Relaxed structures from a DFT study of Mo on C's site in SiC (P63mc)

They can include metastable forms and reference structures, such as a clean host or a free molecule. Learned potentials proposed many of the starting structures, and made any amorphous part.

A periodic cell (C91MoSi92), relaxed in r2SCAN:
184
Lattice="1.5389 7.9964 10.0772 10.7724 7.9964 0 -9.2335 10.6619 0" pbc="T T T"
Si 6.152 5.344 0.016
Si -1.548 7.986 0.02
Si 1.541 7.987 0.018
Si 4.614 8.008 0.002
Si -3.076 10.664 0.005
Si 0 10.656 0.009
Si 3.079 10.665 0.007
Si -4.614 13.333 0.005
Si -1.54 13.334 0.008
Si 1.537 13.327 0.012
Si 0.004 15.995 0
C 1.702 2.764 1.721
C -0.001 5.337 1.881
C 3.096 5.351 1.879
C -4.623 8.002 1.887
C -1.546 7.996 1.902
C 1.544 7.997 1.899
C 4.621 8.007 1.89
C 7.673 7.986 1.863
C -6.156 10.662 1.879
C -3.076 10.665 1.891
C 0.003 10.662 1.897
C 3.086 10.664 1.893
C 6.163 10.672 1.876
C 9.242 10.699 1.856
C -4.6 13.329 1.889
C -1.531 13.334 1.897
C 1.543 13.329 1.897
C 4.616 13.326 1.88
C 7.689 13.341 1.888
C -3.074 15.998 1.899
C 0.012 15.999 1.885
C 3.081 15.984 1.882
C 1.572 18.652 1.858
Si 0.197 1.896 2.088
Si -1.544 4.467 2.53
Si 1.555 4.474 2.499
Si -3.088 7.119 2.526
Si 0 7.114 2.522
Si 3.085 7.117 2.52
Si 6.15 7.108 2.519
Si -4.617 9.779 2.519
Si -1.539 9.776 2.523
Si 1.545 9.776 2.52
Si 4.627 9.779 2.519
Si 7.691 9.76 2.489
Si -6.128 12.439 2.503
Si -3.07 12.444 2.52
Si 0.003 12.441 2.522
Si 3.079 12.44 2.519
Si 6.157 12.445 2.514
Si -4.613 15.105 2.521
Si -1.531 15.112 2.525
Si 1.545 15.103 2.522
Si 4.617 15.098 2.516
Si -0.014 17.775 2.496
Si 3.093 17.755 2.529
Mo 0.698 19.949 3.927
C 1.495 4.406 4.386
C -0.003 7.124 4.413
C 3.07 7.096 4.412
C -4.616 9.784 4.412
C -1.54 9.78 4.414
C 1.544 9.777 4.413
C 4.632 9.774 4.415
C 7.696 9.762 4.405
C -6.218 12.426 4.388
C -3.097 12.445 4.412
C -0.008 12.438 4.415
C 3.077 12.439 4.411
C 6.154 12.437 4.409
C 9.178 12.553 4.43
C -4.631 15.097 4.41
C -1.533 15.112 4.42
C 1.541 15.095 4.416
C 4.634 15.074 4.41
C 7.67 15.143 4.418
C 3.146 17.667 4.431
C -3.084 17.765 4.413
C -0.009 17.769 4.415
Si 2.842 21.192 4.926
Si -0.004 5.349 5.032
Si -1.547 8.005 5.035
Si 1.537 8 5.029
Si 4.612 7.989 5.034
Si -3.08 10.669 5.034
Si -0.001 10.662 5.032
Si 3.084 10.664 5.028
Si 6.178 10.667 5.037
Si -4.667 13.318 5.025
Si -1.549 13.33 5.036
Si 1.532 13.322 5.033
Si 4.619 13.316 5.03
Si -6.188 15.959 5.024
Si -3.088 15.986 5.036
Si 0.014 15.995 5.05
Si 6.141 16.011 5.038
Si 4.621 18.656 5.035
Si 7.651 13.387 5.05
Si 3.104 15.928 5.053
Si -1.559 18.645 5.069
Si 9.114 10.884 5.243
Si 1.667 18.44 5.248
C 1.538 7.997 6.917
C -3.082 10.666 6.921
C -0.002 10.664 6.919
C 3.084 10.665 6.914
C 6.164 10.663 6.921
C -4.639 13.322 6.915
C -1.55 13.327 6.922
C 1.533 13.326 6.92
C 4.619 13.333 6.914
C 7.676 13.345 6.94
C 10.767 13.331 6.925
C -6.171 15.98 6.912
C -3.085 15.991 6.924
C -0.003 15.985 6.941
C 3.078 15.971 6.945
C 6.147 16.005 6.927
C 9.23 15.998 6.924
C -4.616 18.653 6.919
C -1.536 18.659 6.94
C 4.611 18.657 6.929
C 3.019 21.291 6.891
C 1.56 18.588 7.069
C -0.045 21.379 7.063
Si -0.001 8.887 7.545
Si 3.08 8.883 7.536
Si -1.545 11.554 7.546
Si 1.538 11.553 7.537
Si 4.633 11.561 7.522
Si -3.095 14.213 7.55
Si -7.697 16.878 7.544
Si -4.629 16.872 7.547
Si 4.574 22.189 7.522
Si 7.658 11.584 7.622
Si -0.01 14.208 7.558
Si 3.078 14.201 7.561
Si 6.146 14.234 7.562
Si 9.228 14.221 7.557
Si 1.54 16.827 7.628
Si -1.542 16.874 7.566
Si 4.61 16.882 7.565
Si 7.69 16.888 7.552
Si 3.081 19.545 7.59
Si 6.149 19.546 7.552
Si -3.082 19.55 7.56
Si 0.005 19.551 7.567
Si 1.54 22.221 7.587
C 3.085 8.89 9.424
C -1.547 11.56 9.438
C 1.544 11.554 9.425
C 4.662 11.579 9.389
C -3.087 14.216 9.447
C -4.622 16.878 9.443
C 7.691 16.888 9.445
C 10.769 16.881 9.443
C 6.153 19.547 9.446
C 4.603 22.205 9.434
C 3.08 24.873 9.437
C -0.008 14.213 9.452
C 3.079 14.21 9.455
C 6.158 14.233 9.455
C 9.234 14.213 9.45
C -1.541 16.88 9.459
C 1.535 16.854 9.501
C 4.609 16.885 9.46
C 0 19.548 9.466
C 3.082 19.549 9.477
C -3.077 19.55 9.453
C -1.552 22.23 9.494
C 1.544 22.218 9.473
Si 1.542 7.989 10.04
Si -0.008 10.671 10.039
Si 3.14 10.7 9.955
Si -1.547 13.332 10.075
Si 1.534 13.328 10.069
Si 4.628 13.336 10.067
Si -3.084 15.993 10.075
Si 9.224 15.99 10.061
Si -4.617 18.655 10.066
Si 7.691 18.664 10.066
Si 6.146 21.324 10.066
Si 4.615 23.981 10.067

A periodic cell (C91MoSi92, charge -2), relaxed in r2SCAN:
184
Lattice="1.5389 7.9964 10.0772 10.7724 7.9964 0 -9.2335 10.6619 0" pbc="T T T"
Si 0 0.089 0.026
Si -1.471 2.627 0.022
Si 6.146 5.339 0.013
Si -1.552 7.986 0.016
Si 1.538 7.986 0.015
Si 4.611 8.006 0.003
Si -3.079 10.666 0.003
Si -0.001 10.657 0.004
Si 3.081 10.665 0.006
Si -4.629 13.331 0.006
Si -1.543 13.336 0.005
Si 1.54 13.333 0.007
Si 0.003 16.007 0
Si 0.135 1.855 1.829
C 1.712 2.769 1.78
C 7.65 7.971 1.842
C -0.008 5.333 1.888
C 3.085 5.353 1.884
C -4.628 8.004 1.883
C -1.548 7.996 1.9
C 1.536 7.996 1.896
C 4.608 8.004 1.889
C -6.165 10.659 1.884
C -3.08 10.659 1.89
C -0.002 10.66 1.891
C 3.074 10.661 1.892
C 6.145 10.66 1.873
C 9.164 10.729 1.912
C -4.601 13.319 1.89
C -1.537 13.323 1.893
C 1.539 13.326 1.893
C 4.617 13.318 1.878
C 7.682 13.351 1.886
C -3.089 15.987 1.897
C -0.013 15.981 1.882
C 3.087 15.971 1.881
C 1.558 18.564 1.918
Si -1.562 4.464 2.547
Si 1.55 4.456 2.511
Si -3.096 7.119 2.519
Si -0.004 7.106 2.522
Si 3.079 7.114 2.52
Si 6.143 7.101 2.507
Si -4.626 9.78 2.518
Si -1.543 9.774 2.52
Si 1.538 9.773 2.52
Si 4.62 9.776 2.513
Si 7.692 9.751 2.493
Si -6.144 12.442 2.513
Si -3.076 12.439 2.517
Si 0 12.439 2.518
Si 3.078 12.439 2.514
Si 6.161 12.432 2.51
Si -4.627 15.098 2.518
Si -1.541 15.103 2.517
Si 1.537 15.111 2.514
Si 4.616 15.09 2.511
Si 3.082 17.738 2.546
Si -0.024 17.774 2.497
Mo 0.719 19.958 3.827
C 1.499 4.417 4.397
C -0.001 7.126 4.414
C 3.072 7.097 4.412
C -4.612 9.782 4.413
C -1.54 9.779 4.412
C 1.544 9.776 4.411
C 4.633 9.771 4.411
C 7.704 9.761 4.404
C -6.205 12.423 4.399
C -3.094 12.445 4.412
C -0.007 12.438 4.411
C 3.075 12.435 4.408
C 6.158 12.433 4.409
C 9.184 12.559 4.445
C -4.631 15.097 4.412
C -1.532 15.11 4.417
C 1.543 15.097 4.411
C 4.633 15.067 4.408
C 7.668 15.141 4.413
C 3.157 17.664 4.444
C -3.074 17.764 4.407
C -0.003 17.772 4.41
Si 2.839 21.191 4.905
Si -0.001 5.351 5.039
Si -1.549 8.002 5.031
Si 1.54 7.999 5.035
Si 4.62 7.986 5.026
Si -3.078 10.669 5.035
Si -0.001 10.662 5.035
Si 3.087 10.659 5.031
Si 6.187 10.661 5.034
Si -4.666 13.316 5.026
Si -1.548 13.33 5.036
Si 1.533 13.324 5.029
Si 4.621 13.309 5.031
Si -6.191 15.961 5.028
Si -3.085 15.987 5.032
Si 0.018 16.006 5.041
Si 6.14 16.008 5.036
Si 4.624 18.656 5.038
Si 7.656 13.381 5.052
Si 3.104 15.933 5.054
Si -1.539 18.652 5.06
Si 9.149 10.861 5.215
Si 1.666 18.476 5.217
C 1.536 7.999 6.918
C -3.081 10.665 6.921
C -0.004 10.66 6.917
C 3.079 10.662 6.913
C 6.158 10.658 6.922
C -4.636 13.323 6.916
C -1.549 13.322 6.923
C 1.533 13.329 6.911
C 4.614 13.326 6.916
C 7.669 13.342 6.94
C 10.769 13.333 6.931
C -6.172 15.985 6.917
C -3.081 15.99 6.922
C -0.003 15.984 6.936
C 3.078 15.967 6.945
C 6.141 16.001 6.925
C 9.221 15.991 6.912
C -4.61 18.649 6.907
C -1.532 18.66 6.938
C 4.612 18.659 6.934
C 3.023 21.296 6.887
C -0.04 21.375 7.048
C 1.561 18.596 7.051
Si 3.087 8.877 7.54
Si 1.534 11.556 7.541
Si 4.624 11.552 7.54
Si -4.627 16.872 7.546
Si 7.685 16.885 7.549
Si 4.573 22.193 7.521
Si -0.012 8.88 7.55
Si -1.541 11.547 7.566
Si 7.658 11.576 7.611
Si -3.093 14.211 7.55
Si -0.01 14.207 7.557
Si 3.075 14.199 7.565
Si 6.14 14.228 7.565
Si 9.225 14.216 7.555
Si 1.54 16.836 7.613
Si -7.7 16.887 7.569
Si -1.54 16.877 7.563
Si 4.606 16.883 7.564
Si -3.08 19.545 7.56
Si 6.15 19.547 7.556
Si 0.01 19.554 7.561
Si 3.078 19.551 7.583
Si 1.541 22.219 7.583
C 3.112 8.88 9.407
C 1.545 11.584 9.409
C 4.639 11.567 9.406
C -3.083 14.213 9.445
C 9.222 14.206 9.443
C -4.621 16.876 9.442
C 7.677 16.888 9.437
C 10.732 16.864 9.424
C 6.154 19.548 9.447
C 4.605 22.212 9.432
C -1.525 11.543 9.451
C -0.009 14.215 9.451
C 3.075 14.211 9.459
C 6.148 14.229 9.457
C -1.544 16.881 9.458
C 1.532 16.857 9.493
C 4.605 16.885 9.458
C -3.078 19.547 9.455
C 0 19.548 9.462
C 3.082 19.55 9.474
C -1.559 22.223 9.488
C 1.544 22.22 9.471
C 3.075 24.903 9.456
Si 3.082 10.667 10.011
Si 9.209 15.984 10.05
Si -1.541 13.315 10.075
Si 1.53 13.324 10.073
Si 4.617 13.323 10.074
Si -3.088 15.989 10.072
Si -4.624 18.654 10.067
Si 7.703 18.662 10.068
Si 6.146 21.325 10.064
Si 4.603 23.997 10.068

A periodic cell (C91MoSi92, charge -1, atomic moments summing to 0.3 μB), relaxed in r2SCAN:
184
Lattice="1.5389 7.9964 10.0772 10.7724 7.9964 0 -9.2335 10.6619 0" pbc="T T T"
Si 6.151 5.342 0.014
Si -1.548 7.986 0.017
Si 1.542 7.986 0.017
Si 4.615 8.006 0.003
Si -3.077 10.664 0.004
Si 0 10.657 0.007
Si 3.081 10.664 0.007
Si -4.619 13.332 0.005
Si -1.539 13.334 0.007
Si 1.541 13.33 0.009
Si 0.003 15.999 0.001
C 1.713 2.769 1.754
Si 0.162 1.873 1.937
C -0.004 5.335 1.887
C 3.092 5.353 1.883
C -4.625 8.003 1.884
C -1.546 7.996 1.901
C 1.541 7.996 1.898
C 4.615 8.006 1.891
C 7.662 7.978 1.853
C -6.16 10.661 1.882
C -3.077 10.662 1.891
C 0.001 10.661 1.894
C 3.08 10.661 1.894
C 6.153 10.666 1.875
C 9.197 10.716 1.883
C -4.597 13.324 1.889
C -1.532 13.327 1.895
C 1.542 13.326 1.895
C 4.617 13.321 1.879
C 7.686 13.346 1.887
C -3.08 15.992 1.898
C 0 15.987 1.884
C 3.086 15.977 1.882
C 1.564 18.6 1.887
Si -1.553 4.466 2.541
Si 1.554 4.465 2.507
Si -3.091 7.119 2.523
Si -0.001 7.11 2.523
Si 3.083 7.115 2.522
Si 6.147 7.105 2.514
Si -4.62 9.779 2.518
Si -1.54 9.775 2.522
Si 1.541 9.774 2.522
Si 4.624 9.778 2.518
Si 7.692 9.757 2.491
Si -6.135 12.441 2.509
Si -3.071 12.441 2.52
Si 0.003 12.439 2.522
Si 3.08 12.438 2.518
Si 6.16 12.438 2.512
Si -4.619 15.102 2.519
Si -1.536 15.106 2.521
Si 1.542 15.107 2.518
Si 4.618 15.093 2.514
Si 3.089 17.746 2.539
Si -0.018 17.773 2.496
Mo 0.719 19.959 3.863
C 1.499 4.413 4.392
C -0.001 7.125 4.415
C 3.073 7.097 4.414
C -4.612 9.783 4.412
C -1.538 9.781 4.414
C 1.545 9.776 4.414
C 4.633 9.773 4.414
C 7.703 9.761 4.404
C -6.21 12.424 4.394
C -3.094 12.445 4.413
C -0.006 12.438 4.415
C 3.077 12.436 4.411
C 6.159 12.435 4.41
C 9.183 12.556 4.439
C -4.63 15.097 4.411
C -1.531 15.112 4.418
C 1.543 15.096 4.414
C 4.635 15.07 4.409
C 7.672 15.143 4.416
C 3.152 17.666 4.438
C -3.078 17.764 4.411
C -0.004 17.772 4.41
Si 2.841 21.191 4.912
Si -0.001 5.349 5.035
Si -1.545 8.006 5.036
Si 1.541 7.999 5.035
Si 4.617 7.988 5.031
Si -3.078 10.669 5.034
Si 0.001 10.663 5.036
Si 3.087 10.661 5.033
Si 6.185 10.663 5.036
Si -4.666 13.317 5.025
Si -1.548 13.331 5.036
Si 1.534 13.323 5.034
Si 4.622 13.312 5.031
Si -6.188 15.96 5.026
Si -3.085 15.986 5.035
Si 0.017 16.002 5.045
Si 6.142 16.009 5.037
Si 4.624 18.656 5.037
Si 7.657 13.384 5.051
Si 3.106 15.932 5.053
Si -1.546 18.649 5.063
Si 9.138 10.869 5.225
Si 1.667 18.465 5.228
C 1.538 7.998 6.921
C -3.082 10.665 6.921
C -0.003 10.661 6.921
C 3.081 10.663 6.917
C 6.162 10.659 6.923
C -4.636 13.322 6.915
C -1.549 13.325 6.922
C 1.534 13.328 6.919
C 4.616 13.329 6.916
C 7.674 13.344 6.94
C 10.769 13.331 6.928
C -6.171 15.982 6.914
C -3.081 15.99 6.923
C 0 15.985 6.938
C 3.079 15.97 6.945
C 6.145 16.002 6.926
C 9.226 15.994 6.921
C -4.612 18.651 6.915
C -1.531 18.659 6.938
C 4.612 18.658 6.931
C 3.022 21.294 6.888
C 1.561 18.594 7.057
C -0.042 21.376 7.053
Si 3.084 8.88 7.541
Si 1.536 11.554 7.542
Si 4.63 11.556 7.531
Si -3.094 14.212 7.55
Si -4.626 16.871 7.547
Si 4.574 22.19 7.521
Si -0.005 8.883 7.551
Si -1.544 11.551 7.555
Si 7.659 11.579 7.615
Si -0.01 14.209 7.558
Si 3.078 14.201 7.565
Si 6.144 14.23 7.564
Si 9.228 14.217 7.557
Si 1.542 16.833 7.62
Si -7.698 16.881 7.556
Si -1.539 16.876 7.565
Si 4.609 16.883 7.565
Si 7.687 16.887 7.552
Si -3.078 19.546 7.561
Si 3.08 19.549 7.586
Si 6.149 19.546 7.554
Si 0.009 19.552 7.564
Si 1.541 22.218 7.583
C 3.097 8.886 9.421
C -1.537 11.553 9.443
C 1.546 11.568 9.422
C 4.653 11.574 9.398
C -3.084 14.215 9.445
C 9.23 14.211 9.448
C -4.621 16.878 9.442
C 7.686 16.888 9.441
C 10.755 16.875 9.44
C 6.154 19.547 9.447
C 4.607 22.208 9.433
C 3.078 24.885 9.446
C -0.006 14.214 9.452
C 3.078 14.21 9.458
C 6.154 14.231 9.456
C -1.541 16.88 9.459
C 1.536 16.856 9.497
C 4.61 16.884 9.46
C -3.077 19.548 9.455
C 0 19.548 9.464
C 3.083 19.549 9.475
C -1.552 22.227 9.491
C 1.546 22.217 9.471
Si 3.116 10.687 9.989
Si 1.542 8.024 10.072
Si 0.021 10.655 10.07
Si -1.544 13.325 10.075
Si 1.534 13.327 10.075
Si 4.624 13.331 10.072
Si -3.086 15.991 10.073
Si 9.218 15.987 10.057
Si -4.62 18.655 10.068
Si 7.697 18.663 10.068
Si 6.147 21.324 10.066
Si 4.611 23.987 10.067

A periodic cell (C91MoSi92, charge +1, atomic moments summing to 0.8 μB), relaxed in r2SCAN:
184
Lattice="1.5389 7.9964 10.0772 10.7724 7.9964 0 -9.2335 10.6619 0" pbc="T T T"
Si 6.152 5.345 0.014
Si -1.546 7.988 0.017
Si 1.543 7.99 0.017
Si 4.616 8.008 0.003
Si -3.079 10.661 0.006
Si 0 10.658 0.013
Si 3.079 10.663 0.007
Si -4.611 13.331 0.004
Si -1.537 13.331 0.012
Si 1.543 13.328 0.01
C 1.696 2.759 1.743
C -0.001 5.338 1.886
C 3.095 5.352 1.882
C -4.62 8 1.884
C -1.544 7.997 1.9
C 1.543 7.997 1.899
C 4.618 8.008 1.892
C 7.677 7.989 1.871
C -6.153 10.662 1.881
C -3.076 10.664 1.891
C 0.002 10.663 1.897
C 3.079 10.663 1.894
C 6.144 10.68 1.87
C 9.24 10.694 1.87
C -4.596 13.331 1.888
C -1.531 13.329 1.897
C 1.543 13.326 1.895
C 4.614 13.329 1.881
C 7.692 13.337 1.889
C -3.074 16 1.898
C 0.007 15.977 1.876
C 3.081 15.989 1.885
C 1.567 18.652 1.87
Si 0.191 1.891 2.064
Si -1.541 4.473 2.535
Si 1.556 4.481 2.499
Si -3.085 7.118 2.525
Si 0 7.117 2.524
Si 3.084 7.118 2.525
Si 6.145 7.109 2.522
Si -4.613 9.774 2.518
Si -1.538 9.776 2.525
Si 1.54 9.775 2.525
Si 4.615 9.78 2.522
Si 7.652 9.777 2.476
Si -6.119 12.436 2.501
Si -3.069 12.44 2.524
Si 0.004 12.439 2.527
Si 3.081 12.44 2.522
Si 6.154 12.451 2.516
Si -4.613 15.108 2.521
Si -1.538 15.103 2.525
Si 1.549 15.098 2.522
Si 4.62 15.101 2.517
Si -0.021 17.734 2.478
Si 3.1 17.756 2.533
Mo 0.633 19.912 3.843
C 1.5 4.41 4.386
C 0 7.121 4.415
C 3.07 7.097 4.416
C -4.614 9.781 4.411
C -1.539 9.781 4.416
C 1.543 9.776 4.416
C 4.629 9.774 4.417
C 7.695 9.767 4.396
C -6.21 12.426 4.387
C -3.095 12.446 4.415
C -0.006 12.441 4.419
C 3.075 12.439 4.415
C 6.158 12.439 4.412
C 9.193 12.525 4.438
C -4.629 15.098 4.411
C -1.534 15.115 4.419
C 1.542 15.101 4.417
C 4.632 15.082 4.41
C 7.682 15.135 4.417
C 3.128 17.695 4.437
C -3.088 17.764 4.416
C -0.007 17.772 4.401
Si 2.899 21.224 4.933
Si 0 5.351 5.038
Si -1.542 8.008 5.039
Si 1.539 8.001 5.036
Si 4.608 7.992 5.038
Si -3.079 10.669 5.036
Si 0 10.664 5.036
Si 3.08 10.664 5.036
Si 6.164 10.673 5.043
Si -4.657 13.32 5.028
Si -1.548 13.33 5.038
Si 1.533 13.323 5.04
Si 4.617 13.319 5.033
Si -6.181 15.966 5.027
Si -3.087 15.984 5.04
Si 6.148 16.006 5.039
Si 4.627 18.655 5.039
Si 7.659 13.379 5.052
Si 3.102 15.94 5.053
Si 0.013 15.988 5.051
Si -1.569 18.64 5.074
Si 9.123 10.859 5.251
Si 1.65 18.464 5.255
C 1.537 7.999 6.923
C -3.083 10.665 6.923
C -0.005 10.662 6.924
C 3.079 10.665 6.922
C 6.159 10.662 6.926
C -4.639 13.322 6.915
C -1.55 13.329 6.924
C 1.534 13.328 6.927
C 4.617 13.334 6.917
C 7.678 13.342 6.94
C 10.768 13.33 6.927
C -6.171 15.982 6.913
C -3.082 15.991 6.925
C 0 15.987 6.938
C 3.079 15.976 6.942
C 6.148 16.003 6.927
C 9.228 15.996 6.927
C -4.616 18.653 6.923
C -1.534 18.659 6.939
C 4.611 18.659 6.929
C 3.02 21.293 6.883
C 1.552 18.601 7.063
C -0.043 21.367 7.059
Si -0.004 8.886 7.548
Si 3.08 8.883 7.54
Si -1.547 11.555 7.546
Si 1.534 11.554 7.541
Si 4.627 11.562 7.528
Si -7.697 16.881 7.546
Si -4.626 16.871 7.549
Si 4.58 22.193 7.524
Si 7.654 11.583 7.619
Si -3.095 14.212 7.551
Si -0.011 14.209 7.56
Si 3.078 14.205 7.564
Si 6.146 14.232 7.563
Si 9.228 14.221 7.558
Si 1.542 16.829 7.625
Si -1.542 16.873 7.567
Si 4.612 16.883 7.566
Si 7.688 16.888 7.553
Si -3.082 19.548 7.563
Si -0.002 19.547 7.581
Si 3.085 19.547 7.588
Si 6.149 19.547 7.554
Si 1.541 22.222 7.583
C 3.086 8.893 9.433
C -1.544 11.559 9.441
C 1.547 11.556 9.434
C 4.663 11.581 9.4
C -3.085 14.216 9.447
C -4.622 16.879 9.444
C 7.692 16.89 9.447
C 10.77 16.884 9.448
C 6.151 19.549 9.446
C 4.606 22.208 9.433
C 3.079 24.874 9.44
C -0.005 14.213 9.454
C 3.079 14.212 9.457
C 6.159 14.233 9.455
C 9.234 14.216 9.452
C -1.54 16.88 9.458
C 1.537 16.86 9.497
C 4.612 16.884 9.46
C -3.078 19.55 9.455
C -0.002 19.547 9.47
C 3.081 19.549 9.472
C -1.546 22.228 9.492
C 1.546 22.213 9.467
Si 1.543 7.99 10.035
Si -0.007 10.673 10.035
Si 3.14 10.701 9.962
Si -1.545 13.333 10.075
Si 1.536 13.332 10.074
Si 4.628 13.342 10.07
Si -3.083 15.993 10.073
Si 9.225 15.993 10.059
Si -4.616 18.654 10.068
Si 7.688 18.667 10.061
Si 6.148 21.325 10.067
Si 1.54 23.987 10.068
Si 4.616 23.983 10.068

A periodic cell (C91MoSi92, charge +3, atomic moments summing to 0.8 μB), relaxed in r2SCAN:
184
Lattice="1.5389 7.9964 10.0772 10.7724 7.9964 0 -9.2335 10.6619 0" pbc="T T T"
Si 6.158 5.335 -0.001
Si 0 10.663 0.003
Si -4.616 13.323 0.001
Si -1.541 13.322 0
Si 1.54 13.322 -0.001
C 3.143 5.366 1.849
C 7.632 13.362 1.849
C 1.54 18.48 1.777
C 1.548 2.657 1.898
C 0.001 5.307 1.913
C -4.624 8.001 1.881
C -1.537 7.991 1.883
C 1.539 7.991 1.883
C 4.627 8.006 1.882
C 7.695 7.99 1.881
C -6.154 10.657 1.881
C -3.077 10.658 1.885
C -0.001 10.658 1.887
C 3.074 10.659 1.885
C 6.156 10.662 1.886
C 9.224 10.652 1.898
C -4.614 13.323 1.889
C -1.539 13.319 1.884
C 1.536 13.32 1.883
C 4.608 13.32 1.885
C -3.065 15.993 1.884
C -0.003 15.965 1.876
C 3.087 15.967 1.879
Si 10.772 9.524 2.163
Si -1.656 4.522 2.427
Si 1.657 4.523 2.428
Si -3.091 7.135 2.513
Si 0.001 7.129 2.529
Si 3.094 7.137 2.513
Si 6.153 7.103 2.515
Si -4.61 9.77 2.514
Si -1.537 9.775 2.517
Si 1.536 9.776 2.517
Si 4.609 9.778 2.516
Si 7.663 9.751 2.528
Si -6.124 12.416 2.529
Si -3.067 12.431 2.517
Si 0 12.434 2.517
Si 3.07 12.435 2.517
Si 6.124 12.434 2.517
Si -4.582 15.098 2.513
Si -1.537 15.089 2.513
Si 1.541 15.09 2.512
Si 4.621 15.092 2.514
Si -0.031 17.72 2.492
Si 3.112 17.722 2.494
Mo 10.772 11.198 3.633
C 1.565 4.485 4.41
C -0.001 7.14 4.414
C 3.078 7.108 4.406
C -4.609 9.773 4.408
C -1.54 9.78 4.41
C 1.535 9.78 4.41
C 4.593 9.775 4.409
C 7.628 9.764 4.419
C -6.09 12.427 4.419
C -3.053 12.443 4.41
C 0.007 12.443 4.41
C 3.075 12.445 4.41
C 6.142 12.443 4.41
C 9.206 12.481 4.409
C -4.602 15.102 4.404
C -1.53 15.115 4.407
C 1.541 15.114 4.406
C 4.614 15.117 4.409
C 7.694 15.105 4.407
C -3.082 17.769 4.407
C 0 17.802 4.387
C 3.08 17.802 4.387
Si -1.552 8.016 5.039
Si 1.55 8.016 5.038
Si 4.618 8.002 5.036
Si -3.071 10.668 5.037
Si -0.002 10.668 5.033
Si 3.065 10.671 5.033
Si 6.102 10.671 5.048
Si -4.564 13.332 5.045
Si -1.52 13.333 5.037
Si 1.54 13.332 5.033
Si 4.601 13.34 5.039
Si -6.104 16.009 5.048
Si -3.067 15.998 5.036
Si 0.007 15.992 5.036
Si 3.074 15.992 5.036
Si 6.153 15.999 5.037
Si 1.54 18.607 5.034
Si -1.562 18.652 5.044
Si 4.642 18.65 5.045
Si -0.003 5.428 5.094
Si 7.647 13.347 5.054
Si 9.039 10.677 5.161
Si 3.273 21.338 5.162
C 1.541 7.994 6.923
C -3.075 10.666 6.923
C 0 10.665 6.922
C 3.074 10.667 6.923
C 6.145 10.669 6.931
C -4.605 13.33 6.926
C -1.532 13.335 6.926
C 1.54 13.335 6.923
C 4.614 13.336 6.928
C 7.692 13.331 6.929
C 10.768 13.327 6.934
C -6.144 15.99 6.919
C -3.074 15.998 6.92
C 0.003 16.006 6.92
C 3.079 16.006 6.92
C 6.157 16 6.921
C 9.231 15.995 6.922
C -4.615 18.661 6.921
C -1.541 18.661 6.924
C 1.54 18.701 6.898
C 4.621 18.661 6.925
C -0.025 21.33 6.977
C 3.101 21.329 6.977
Si -0.003 8.888 7.54
Si 3.083 8.889 7.542
Si -1.538 11.555 7.547
Si 1.536 11.556 7.539
Si -7.682 16.873 7.54
Si 1.54 16.885 7.546
Si 4.607 11.558 7.553
Si 7.662 11.566 7.589
Si -3.071 14.223 7.551
Si 0.005 14.223 7.55
Si 3.074 14.223 7.551
Si 6.153 14.23 7.552
Si 9.224 14.227 7.564
Si -4.607 16.888 7.555
Si -1.541 16.883 7.557
Si 4.622 16.884 7.558
Si 7.694 16.888 7.554
Si -0.016 19.542 7.574
Si 3.095 19.542 7.574
Si 6.165 19.548 7.559
Si -3.083 19.55 7.558
Si 1.538 22.215 7.566
Si 4.652 22.222 7.584
C 3.078 8.88 9.442
C 1.538 11.55 9.446
C -3.087 14.222 9.439
C 6.168 14.225 9.439
C -4.617 16.882 9.447
C -1.539 16.881 9.449
C 1.54 16.89 9.44
C 4.619 16.881 9.449
C 7.698 16.884 9.448
C 10.775 16.875 9.441
C -3.077 19.548 9.45
C 1.537 22.202 9.447
C 3.082 24.833 9.413
C -1.541 11.552 9.45
C 4.617 11.553 9.454
C 0.002 14.218 9.454
C 3.078 14.218 9.454
C 9.237 14.214 9.451
C 0 19.542 9.454
C 3.078 19.542 9.454
C 6.157 19.545 9.45
C -1.545 22.216 9.466
C 4.625 22.206 9.46
Si 1.541 7.937 9.972
Si -0.003 10.664 10.031
Si 3.078 10.665 10.032
Si -1.556 13.34 10.037
Si 1.539 13.325 10.05
Si 4.637 13.342 10.038
Si -3.078 15.995 10.069
Si 0.001 16 10.068
Si 3.079 16.001 10.068
Si 6.159 15.999 10.07
Si 9.228 15.99 10.066
Si -4.61 18.655 10.066
Si -1.54 18.655 10.076
Si 4.619 18.656 10.076
Si 7.69 18.656 10.071
Si 6.159 21.318 10.076
Si 1.536 23.973 10.065
Si 4.627 23.976 10.069
